Relaxed structures: Pm-3m MgAu(111) on P6322 BaAl2O4(0001)

4 cells of MgAu(111) on 3 of BaAl2O4(0001), with [01-1] along [1-100]; the film is strained by −2.4% and −2.4% in the plane and +2.0% along its normal. The learned potential PET-MAD placed the film on the substrate, for up to three pairs of terminations. DFT then relaxed up to 6 Å on each side of the interface, with the rest of the substrate held and the rest of the film rigid, and the same atoms of each slab alone.

The interface (30 Al, 28 Au, 15 Ba, 28 Mg and 60 O atoms), relaxed in r2SCAN+rVV10:
161
Lattice="0 8.9779 0 -7.7751 -4.489 0 0 0 48" pbc="T T F"
O -7.767 1.495 6.895
O -2.584 1.495 6.895
O -5.176 5.984 6.895
Ba -5.188 -0.001 7.154
Ba -0.005 -0.001 7.154
Ba -2.596 4.488 7.154
Al -5.183 -2.992 8.625
Al -2.592 1.497 8.625
Al 0 5.986 8.625
O -6.861 -2.911 9.201
O -4.279 -1.579 9.207
O -7.008 0.008 9.21
O -1.825 0.008 9.21
O -4.269 1.578 9.201
O -6.871 2.909 9.207
O -1.687 2.909 9.207
O -4.417 4.497 9.21
O -1.677 6.066 9.201
Al -2.593 -1.496 9.684
Al -5.184 2.993 9.684
Al -0.001 2.993 9.684
Ba -5.184 0.001 11.424
Ba -0.001 0.001 11.424
O -5.183 2.989 11.425
O 0 2.989 11.425
Ba -2.592 4.49 11.424
O -2.591 7.478 11.425
Al -2.592 -1.496 13.166
Al -5.183 2.993 13.166
Al 0 2.993 13.166
O -6.095 -1.579 13.643
O -3.361 0 13.643
O -6.095 1.579 13.643
O -0.911 1.579 13.643
O -3.503 2.91 13.643
O -5.952 4.489 13.643
O -0.769 4.489 13.643
O -3.503 6.068 13.643
O -0.911 7.399 13.643
Al -5.183 -2.993 14.121
Al -2.592 1.496 14.121
Al 0 5.985 14.121
O -5.183 -2.993 15.86
Ba -5.183 0 15.86
Ba 0 0 15.86
O -2.592 1.496 15.86
Ba -2.592 4.489 15.86
O 0 5.985 15.86
Al -5.183 -2.993 17.599
Al -2.592 1.496 17.599
Al 0 5.985 17.599
O -6.864 -2.91 18.076
O -4.272 -1.579 18.076
O -7.006 0 18.076
O -1.823 0 18.076
O -4.272 1.579 18.076
O -6.864 2.91 18.076
O -1.68 2.91 18.076
O -4.415 4.489 18.076
O -1.68 6.068 18.076
Al -2.592 -1.496 18.554
Al -5.183 2.993 18.554
Al 0 2.993 18.554
O -2.592 -1.496 20.293
Ba -5.183 0 20.293
Ba 0 0 20.293
O -5.183 2.993 20.293
O 0 2.993 20.293
Ba -2.592 4.489 20.293
Al -2.592 -1.496 22.032
Al -5.183 2.993 22.032
Al 0 2.993 22.032
O -6.095 -1.579 22.51
O -3.361 0 22.51
O -6.095 1.579 22.51
O -0.911 1.579 22.51
O -3.503 2.91 22.51
O -5.952 4.489 22.51
O -0.769 4.489 22.51
O -3.503 6.068 22.51
O -0.911 7.399 22.51
Al -7.77 1.494 23.038
Al -2.612 1.493 22.963
Al -5.171 5.99 23.027
Ba -7.654 4.492 24.607
Ba -5.172 -0.006 24.675
O -2.926 1.413 24.652
Ba -2.574 4.524 24.678
O -7.723 1.514 24.809
O -5.152 5.976 24.799
O -1.273 2.865 26.179
Al -2.379 1.523 26.263
Al -7.684 1.512 26.597
Al -5.089 5.995 26.588
O -1.551 -0.003 26.655
O -4.149 -1.494 26.988
O -6.664 2.942 27.008
O -1.648 6.119 27.044
O -6.781 -2.892 27.091
O -6.856 -0.016 27.054
O -4.274 4.477 27.063
O -3.818 1.663 27.244
Al -0.103 3.021 27.476
Al -2.415 -1.292 27.557
Al -4.995 2.927 27.778
Mg -7.588 4.491 28.058
Mg -5.304 -0.368 28.36
Mg -2.777 5.009 28.425
Mg -2.843 1.48 29.175
Au -1.144 3.45 29.743
Au -1.562 -0.809 29.905
Au -5.358 1.723 30.049
Au -5.098 5.996 30.005
Mg -0.197 5.966 30.724
Mg -7.772 -3.193 30.905
Mg -3.858 3.754 30.917
Mg -3.945 -0.752 31.038
Au -6.561 -0.759 31.313
Au -2.604 1.472 31.935
Au -6.517 3.62 31.881
Au -2.623 5.955 31.891
Mg -1.217 3.695 32.709
Mg -5.273 -3.007 32.808
Mg -5.273 1.361 32.83
Mg -1.324 8.167 32.798
Au -3.885 3.665 33.681
Au -3.923 -0.806 33.802
Au -0.047 1.423 33.764
Au -0.057 5.926 33.751
Mg -6.528 -0.836 34.711
Mg -2.64 1.408 34.711
Mg -6.528 3.653 34.711
Mg -2.64 5.897 34.711
Au -5.232 1.408 35.668
Au -1.345 3.653 35.668
Au -5.232 5.897 35.668
Au -1.345 8.142 35.668
Mg -3.937 -0.838 36.63
Mg -0.05 1.407 36.63
Mg -3.937 3.651 36.63
Mg -0.05 5.895 36.63
Au -6.529 -0.839 37.577
Au -2.641 1.406 37.577
Au -6.529 3.65 37.577
Au -2.641 5.895 37.577
Mg -5.234 1.405 38.477
Mg -1.346 3.649 38.477
Mg -5.234 5.894 38.477
Mg -1.346 8.138 38.477
Au -3.937 -0.839 39.528
Au -0.049 1.405 39.528
Au -3.937 3.65 39.528
Au -0.049 5.894 39.528
Mg -6.528 -0.839 40.497
Mg -2.641 1.405 40.497
Mg -6.528 3.65 40.497
Mg -2.641 5.894 40.497
Au -5.23 1.405 41.143
Au -1.342 3.65 41.143
Au -5.23 5.894 41.143
Au -1.342 8.139 41.143

The strained slab of Pm-3m MgAu(111) alone (28 Au and 28 Mg atoms), relaxed in r2SCAN+rVV10:
56
Lattice="0 8.9779 0 -7.7751 -4.489 0 0 0 25.6" pbc="T T F"
Mg -6.482 -0.813 6.74
Mg -2.594 1.432 6.739
Mg -6.481 3.676 6.739
Mg -2.594 5.92 6.739
Au -5.17 1.459 7.662
Au -1.282 3.703 7.662
Au -5.17 5.948 7.662
Au -1.282 8.193 7.662
Mg -7.774 -3.051 8.565
Mg -3.886 -0.807 8.565
Mg -7.774 1.438 8.565
Mg -3.886 3.682 8.565
Au -6.492 -0.831 9.607
Au -2.604 1.413 9.607
Au -6.491 3.658 9.608
Au -2.604 5.902 9.608
Mg -5.192 1.419 10.512
Mg -1.305 3.663 10.512
Mg -5.193 5.908 10.511
Mg -1.305 8.152 10.512
Au -3.891 -0.816 11.419
Au -0.003 1.428 11.419
Au -3.891 3.673 11.419
Au -0.003 5.917 11.419
Mg -6.5 -0.847 12.435
Mg -2.613 1.397 12.435
Mg -6.5 3.642 12.435
Mg -2.613 5.886 12.435
Au -5.205 1.397 13.393
Au -1.317 3.642 13.393
Au -5.205 5.886 13.393
Au -1.317 8.131 13.393
Mg -3.91 -0.849 14.354
Mg -0.022 1.395 14.354
Mg -3.91 3.64 14.354
Mg -0.022 5.884 14.354
Au -6.502 -0.85 15.302
Au -2.614 1.395 15.302
Au -6.502 3.639 15.302
Au -2.614 5.884 15.302
Mg -5.206 1.394 16.202
Mg -1.319 3.638 16.202
Mg -5.206 5.883 16.202
Mg -1.319 8.127 16.202
Au -3.909 -0.85 17.252
Au -0.022 1.394 17.252
Au -3.909 3.639 17.252
Au -0.022 5.883 17.252
Mg -6.501 -0.85 18.221
Mg -2.613 1.394 18.221
Mg -6.501 3.639 18.221
Mg -2.613 5.883 18.221
Au -5.202 1.394 18.867
Au -1.315 3.639 18.867
Au -5.202 5.883 18.867
Au -1.315 8.128 18.867

The interface (30 Al, 28 Au, 15 Ba, 28 Mg and 60 O atoms), relaxed in r2SCAN+rVV10:
161
Lattice="0 8.9779 0 -7.7751 -4.489 0 0 0 48" pbc="T T F"
O -7.767 1.495 6.655
O -2.584 1.495 6.655
O -5.176 5.984 6.655
Ba -5.188 -0.001 6.914
Ba -0.005 -0.001 6.914
Ba -2.596 4.488 6.914
Al -5.183 -2.992 8.385
Al -2.592 1.497 8.385
Al 0 5.986 8.385
O -6.861 -2.911 8.961
O -4.279 -1.579 8.967
O -7.008 0.008 8.97
O -1.825 0.008 8.97
O -4.269 1.578 8.961
O -6.871 2.909 8.967
O -1.687 2.909 8.967
O -4.417 4.497 8.97
O -1.677 6.066 8.961
Al -2.593 -1.496 9.444
Al -5.184 2.993 9.444
Al -0.001 2.993 9.444
Ba -5.184 0.001 11.184
Ba -0.001 0.001 11.184
O -5.183 2.989 11.185
O 0 2.989 11.185
Ba -2.592 4.49 11.184
O -2.591 7.478 11.185
Al -2.592 -1.496 12.926
Al -5.183 2.993 12.926
Al 0 2.993 12.926
O -6.095 -1.579 13.403
O -3.361 0 13.403
O -6.095 1.579 13.403
O -0.911 1.579 13.403
O -3.503 2.91 13.403
O -5.952 4.489 13.403
O -0.769 4.489 13.403
O -3.503 6.068 13.403
O -0.911 7.399 13.403
Al -5.183 -2.993 13.88
Al -2.592 1.496 13.88
Al 0 5.985 13.88
O -5.183 -2.993 15.62
Ba -5.183 0 15.62
Ba 0 0 15.62
O -2.592 1.496 15.62
Ba -2.592 4.489 15.62
O 0 5.985 15.62
Al -5.183 -2.993 17.359
Al -2.592 1.496 17.359
Al 0 5.985 17.359
O -6.864 -2.91 17.836
O -4.272 -1.579 17.836
O -7.006 0 17.836
O -1.823 0 17.836
O -4.272 1.579 17.836
O -6.864 2.91 17.836
O -1.68 2.91 17.836
O -4.415 4.489 17.836
O -1.68 6.068 17.836
Al -2.592 -1.496 18.314
Al -5.183 2.993 18.314
Al 0 2.993 18.314
O -2.592 -1.496 20.053
Ba -5.183 0 20.053
Ba 0 0 20.053
O -5.183 2.993 20.053
O 0 2.993 20.053
Ba -2.592 4.489 20.053
Al -2.592 -1.496 21.792
Al -5.183 2.993 21.792
Al 0 2.993 21.792
O -6.095 -1.579 22.27
O -3.361 0 22.27
O -6.095 1.579 22.27
O -0.911 1.579 22.27
O -3.503 2.91 22.27
O -5.952 4.489 22.27
O -0.769 4.489 22.27
O -3.503 6.068 22.27
O -0.911 7.399 22.27
Al -2.586 1.484 22.752
Al -5.161 5.973 22.77
Al -0.029 5.997 22.79
Ba -5.167 0.034 24.371
Ba -2.59 4.502 24.374
Ba -7.755 -4.307 24.471
O -2.579 1.331 24.489
O -4.922 5.863 24.506
O -0.302 5.93 24.536
O -6.644 3.074 26.148
Al -5.139 -2.818 26.227
O -6.826 -2.427 26.157
Al -7.73 1.716 26.232
Al -2.563 1.656 26.206
O -1.613 3.109 26.377
O -4.137 -1.377 26.621
O -4.281 1.724 26.56
O -6.927 0.242 26.804
O -1.826 0.323 27.09
Al -5.236 3.111 27.142
Al -0.01 3.173 27.111
O -4.554 4.758 27.145
O -1.285 6.579 27.352
Al -2.608 -1.227 27.549
Mg -5.155 0.175 27.758
Mg -1.287 0.898 28.965
Mg -4.389 4.891 29.189
Au -1.558 3.712 29.312
Mg -0.435 6.242 29.256
Au -6.796 -2.28 29.36
Au -5.494 2.263 29.449
Au -3.584 -0.587 29.814
Au -6.434 -0.009 30.892
Au -6.748 4.302 30.904
Au -2.606 6.046 30.876
Au -2.909 1.96 31.016
Mg -5.287 -2.468 31.755
Mg -1.542 -0.354 31.793
Mg -1.277 4.006 31.906
Mg -5.35 2.063 32.087
Au -0.201 6.425 32.637
Au -4.06 -0.287 32.839
Au -0.098 1.829 32.843
Au -3.988 4.231 32.789
Mg -2.729 6.425 33.744
Mg -6.638 -0.328 33.755
Mg -2.717 1.93 33.782
Mg -6.611 4.142 33.764
Au -5.324 -2.573 34.723
Au -1.437 -0.328 34.723
Au -5.324 1.916 34.723
Au -1.437 4.161 34.723
Mg -4.029 -0.328 35.681
Mg -0.141 1.916 35.681
Mg -4.029 4.161 35.681
Mg -0.141 6.405 35.681
Au -6.619 -0.329 36.641
Au -2.732 1.916 36.641
Au -6.619 4.16 36.641
Au -2.732 6.405 36.641
Mg -5.323 -2.573 37.593
Mg -1.436 -0.329 37.593
Mg -5.323 1.916 37.593
Mg -1.436 4.16 37.593
Au -4.028 -0.33 38.518
Au -0.141 1.914 38.518
Au -4.028 4.159 38.518
Au -0.141 6.403 38.518
Mg -6.621 -0.332 39.536
Mg -2.733 1.913 39.536
Mg -6.621 4.157 39.536
Mg -2.733 6.402 39.536
Au -5.325 -2.573 40.458
Au -1.437 -0.328 40.458
Au -5.325 1.916 40.458
Au -1.437 4.16 40.458
Mg -4.03 -0.332 41.38
Mg -0.143 1.913 41.38
Mg -4.03 4.157 41.38
Mg -0.143 6.402 41.38

The strained slab of Pm-3m MgAu(111) alone (28 Au and 28 Mg atoms), relaxed in r2SCAN+rVV10:
56
Lattice="0 8.9779 0 -7.7751 -4.489 0 0 0 25.6" pbc="T T F"
Au -5.359 -2.6 6.772
Au -1.472 -0.355 6.773
Au -5.36 1.89 6.772
Au -1.472 4.133 6.771
Mg -4.063 -0.353 7.285
Mg -0.175 1.892 7.286
Mg -4.062 4.136 7.288
Mg -0.175 6.379 7.287
Au -6.645 -0.338 8.324
Au -2.757 1.906 8.321
Au -6.645 4.151 8.319
Au -2.758 6.397 8.321
Mg -5.359 -2.601 9.41
Mg -1.471 -0.356 9.411
Mg -5.36 1.89 9.409
Mg -1.473 4.133 9.409
Au -4.075 -0.375 10.263
Au -0.187 1.87 10.264
Au -4.075 4.114 10.266
Au -0.187 6.358 10.264
Mg -6.66 -0.365 11.222
Mg -2.773 1.879 11.221
Mg -6.661 4.124 11.221
Mg -2.773 6.369 11.221
Au -5.353 -2.588 12.21
Au -1.465 -0.344 12.21
Au -5.353 1.901 12.21
Au -1.465 4.145 12.21
Mg -4.057 -0.344 13.167
Mg -0.169 1.901 13.167
Mg -4.057 4.145 13.167
Mg -0.169 6.39 13.167
Au -6.648 -0.344 14.128
Au -2.76 1.9 14.128
Au -6.648 4.145 14.128
Au -2.76 6.389 14.128
Mg -5.352 -2.589 15.08
Mg -1.464 -0.344 15.08
Mg -5.352 1.9 15.08
Mg -1.464 4.145 15.08
Au -4.056 -0.346 16.005
Au -0.169 1.899 16.005
Au -4.056 4.143 16.005
Au -0.169 6.388 16.005
Mg -6.649 -0.347 17.023
Mg -2.761 1.898 17.023
Mg -6.649 4.142 17.023
Mg -2.761 6.386 17.023
Au -5.353 -2.588 17.944
Au -1.465 -0.344 17.944
Au -5.353 1.901 17.944
Au -1.465 4.145 17.944
Mg -4.059 -0.347 18.867
Mg -0.171 1.897 18.867
Mg -4.059 4.142 18.867
Mg -0.171 6.386 18.867

The interface (30 Al, 28 Au, 15 Ba, 28 Mg and 60 O atoms), relaxed in r2SCAN+rVV10:
161
Lattice="0 8.9779 0 -7.7751 -4.489 0 0 0 48" pbc="T T F"
Al -5.19 -2.994 6.713
Al -2.599 1.495 6.713
Al -0.007 5.984 6.713
O -6.856 -2.897 6.923
O -4.275 -1.601 6.943
O -7.033 0.004 6.931
O -1.85 0.004 6.931
O -4.264 1.592 6.923
O -6.867 2.888 6.943
O -1.684 2.888 6.943
O -4.442 4.493 6.931
O -1.673 6.081 6.923
Al -2.597 -1.498 7.364
Al -5.188 2.991 7.364
Al -0.005 2.991 7.364
O -7.771 -1.499 9.113
Ba -5.188 -0.001 9.097
Ba -0.004 -0.001 9.097
O -5.179 2.99 9.113
Ba -2.596 4.488 9.097
O -2.587 7.479 9.113
Al -2.592 -1.496 10.852
Al -5.183 2.993 10.852
Al 0 2.993 10.852
O -6.095 -1.579 11.329
O -3.361 0 11.329
O -6.095 1.579 11.329
O -0.911 1.579 11.329
O -3.503 2.91 11.329
O -5.952 4.489 11.329
O -0.769 4.489 11.329
O -3.503 6.068 11.329
O -0.911 7.399 11.329
Al -5.183 -2.993 11.807
Al -2.592 1.496 11.807
Al 0 5.985 11.807
O -5.183 -2.993 13.546
Ba -5.183 0 13.546
Ba 0 0 13.546
O -2.592 1.496 13.546
Ba -2.592 4.489 13.546
O 0 5.985 13.546
Al -5.183 -2.993 15.285
Al -2.592 1.496 15.285
Al 0 5.985 15.285
O -6.864 -2.91 15.762
O -4.272 -1.579 15.762
O -7.006 0 15.762
O -1.823 0 15.762
O -4.272 1.579 15.762
O -6.864 2.91 15.762
O -1.68 2.91 15.762
O -4.415 4.489 15.762
O -1.68 6.068 15.762
Al -2.592 -1.496 16.24
Al -5.183 2.993 16.24
Al 0 2.993 16.24
O -2.592 -1.496 17.979
Ba -5.183 0 17.979
Ba 0 0 17.979
O -5.183 2.993 17.979
O 0 2.993 17.979
Ba -2.592 4.489 17.979
Al -2.592 -1.496 19.718
Al -5.183 2.993 19.718
Al 0 2.993 19.718
O -6.095 -1.579 20.196
O -3.361 0 20.196
O -6.095 1.579 20.196
O -0.911 1.579 20.196
O -3.503 2.91 20.196
O -5.952 4.489 20.196
O -0.769 4.489 20.196
O -3.503 6.068 20.196
O -0.911 7.399 20.196
Al -5.183 -2.993 20.673
Al -2.592 1.496 20.673
Al 0 5.985 20.673
O -5.128 -2.959 22.396
Ba -5.198 -0.025 22.432
Ba -2.615 4.477 22.384
O -0.005 5.972 22.4
Ba -0.024 8.942 22.399
O -2.63 1.523 22.451
Al -5.213 5.942 24.125
Al -0.041 5.939 24.134
Al -2.63 1.469 24.214
O -6.922 -2.968 24.479
O -4.461 4.419 24.533
O -7.006 -0.025 24.589
O -6.935 2.881 24.604
O -1.74 5.978 24.553
O -4.342 -1.634 24.687
O -1.974 -0.104 24.654
O -4.279 1.628 24.811
O -1.62 2.781 24.803
Al -7.672 -1.533 25.168
Al -5.295 3.022 25.204
Al -2.659 7.334 25.183
Ba -0.157 0.022 26.581
Ba -2.723 4.341 26.657
Ba -5.069 -0.049 26.812
O -7.329 -1.59 26.875
O -5.436 3.307 26.925
O -2.632 7.154 26.922
Mg -7.3 -1.651 28.783
Mg -5.723 3.58 28.843
Mg -2.513 6.806 28.85
Mg -2.42 1.567 29.45
Au -1.515 4.178 29.875
Au -0.683 8.493 29.852
Au -5.087 -2.848 29.962
Au -4.987 1.459 30.231
Mg -7.659 1.57 30.815
Mg -3.723 -0.73 31.12
Mg -3.833 3.821 31.109
Mg -7.652 -2.929 31.294
Au -6.371 -0.668 31.862
Au -6.375 3.734 32.036
Au -2.493 6.016 32.031
Au -2.507 1.535 32.19
Mg -1.168 3.792 32.916
Mg -1.187 8.254 32.935
Mg -5.106 -2.938 32.959
Mg -5.112 1.49 33.033
Au -7.689 1.533 33.8
Au -3.775 -0.738 33.926
Au -3.796 3.775 33.886
Au -7.69 -2.953 34.001
Mg -6.399 -0.746 34.894
Mg -2.512 1.499 34.894
Mg -6.399 3.743 34.894
Mg -2.512 5.988 34.894
Au -5.103 1.499 35.852
Au -1.216 3.743 35.852
Au -5.103 5.988 35.852
Au -1.216 8.232 35.852
Mg -7.696 -2.992 36.814
Mg -3.809 -0.747 36.814
Mg -7.696 1.497 36.814
Mg -3.809 3.741 36.814
Au -6.4 -0.748 37.761
Au -2.513 1.496 37.761
Au -6.4 3.741 37.761
Au -2.513 5.985 37.761
Mg -5.105 1.495 38.661
Mg -1.218 3.74 38.661
Mg -5.105 5.984 38.661
Mg -1.218 8.229 38.661
Au -7.695 -2.993 39.712
Au -3.808 -0.749 39.712
Au -7.695 1.496 39.712
Au -3.808 3.74 39.712
Mg -6.399 -0.749 40.681
Mg -2.512 1.496 40.681
Mg -6.399 3.74 40.681
Mg -2.512 5.985 40.681
Au -5.101 1.496 41.326
Au -1.214 3.74 41.326
Au -5.101 5.985 41.326
Au -1.214 8.229 41.326
